Relaxed structures from a DFT study of Sb on Ru's site in Ru (P63/mmc)

They can include metastable forms and reference structures, such as a clean host or a free molecule. Learned potentials proposed many of the starting structures, and made any amorphous part.

A periodic cell (Ru95Sb), relaxed in PBEsol:
96
Lattice="10.764 0 0 -5.382 9.3219 0 0 0 12.7418" pbc="T T T"
Ru 5.386 1.547 1.057
Sb 0.004 1.555 1.057
Ru 2.754 1.562 1.057
Ru 8.017 1.562 1.057
Ru -1.378 3.933 1.057
Ru 1.385 3.933 1.057
Ru 4.038 3.884 1.057
Ru 6.733 3.884 1.057
Ru -2.681 6.22 1.057
Ru 0.004 6.212 1.057
Ru 2.688 6.22 1.056
Ru 5.386 6.218 1.057
Ru -4.01 8.491 1.057
Ru -1.345 8.548 1.057
Ru 1.352 8.548 1.057
Ru 4.017 8.491 1.057
Ru 1.377 0.762 3.238
Ru 4.042 0.781 3.191
Ru 6.729 0.781 3.191
Ru 9.394 0.762 3.238
Ru 0.004 3.141 3.238
Ru 2.698 3.11 3.19
Ru 5.386 3.109 3.183
Ru 8.073 3.11 3.19
Ru -1.346 5.439 3.191
Ru 1.353 5.439 3.191
Ru 4.041 5.439 3.183
Ru 6.73 5.439 3.184
Ru -2.689 7.766 3.191
Ru 0.004 7.77 3.182
Ru 2.696 7.766 3.191
Ru 5.385 7.766 3.19
Ru 0.004 1.555 5.304
Ru 2.704 1.558 5.315
Ru 5.386 1.554 5.308
Ru 8.067 1.558 5.315
Ru -1.349 3.892 5.315
Ru 1.356 3.893 5.315
Ru 4.039 3.884 5.303
Ru 6.733 3.885 5.303
Ru -2.687 6.216 5.308
Ru 0.004 6.218 5.304
Ru 2.694 6.216 5.307
Ru 5.386 6.218 5.303
Ru -4.03 8.536 5.315
Ru -1.34 8.545 5.304
Ru 1.348 8.546 5.304
Ru 4.037 8.537 5.315
Ru 1.349 0.778 7.428
Ru 4.043 0.78 7.428
Ru 6.728 0.78 7.427
Ru 9.422 0.778 7.428
Ru 0.004 3.108 7.428
Ru 2.695 3.109 7.428
Ru 5.386 3.111 7.428
Ru 8.076 3.109 7.428
Ru -1.346 5.441 7.427
Ru 1.353 5.441 7.428
Ru 4.042 5.438 7.427
Ru 6.729 5.438 7.428
Ru -2.688 7.766 7.428
Ru 0.004 7.769 7.428
Ru 2.695 7.765 7.428
Ru 5.386 7.769 7.428
Ru 2.704 1.558 9.54
Ru 5.386 1.554 9.547
Ru 8.067 1.558 9.54
Ru -1.349 3.893 9.54
Ru 1.356 3.893 9.54
Ru -2.687 6.216 9.547
Ru 2.694 6.216 9.547
Ru -4.03 8.537 9.54
Ru 4.037 8.537 9.54
Ru 0.003 1.555 9.551
Ru 4.039 3.885 9.552
Ru 6.733 3.885 9.552
Ru 0.004 6.218 9.551
Ru 5.386 6.218 9.552
Ru -1.34 8.546 9.551
Ru 1.348 8.545 9.551
Ru 1.377 0.762 11.617
Ru 9.394 0.762 11.618
Ru 0.004 3.14 11.618
Ru 4.042 0.781 11.665
Ru 6.729 0.781 11.664
Ru 2.698 3.11 11.666
Ru 5.386 3.109 11.672
Ru 8.073 3.11 11.666
Ru -1.346 5.439 11.664
Ru 1.353 5.439 11.664
Ru 4.041 5.439 11.671
Ru 6.73 5.439 11.672
Ru -2.689 7.766 11.664
Ru 0.004 7.769 11.673
Ru 2.696 7.766 11.664
Ru 5.385 7.766 11.666
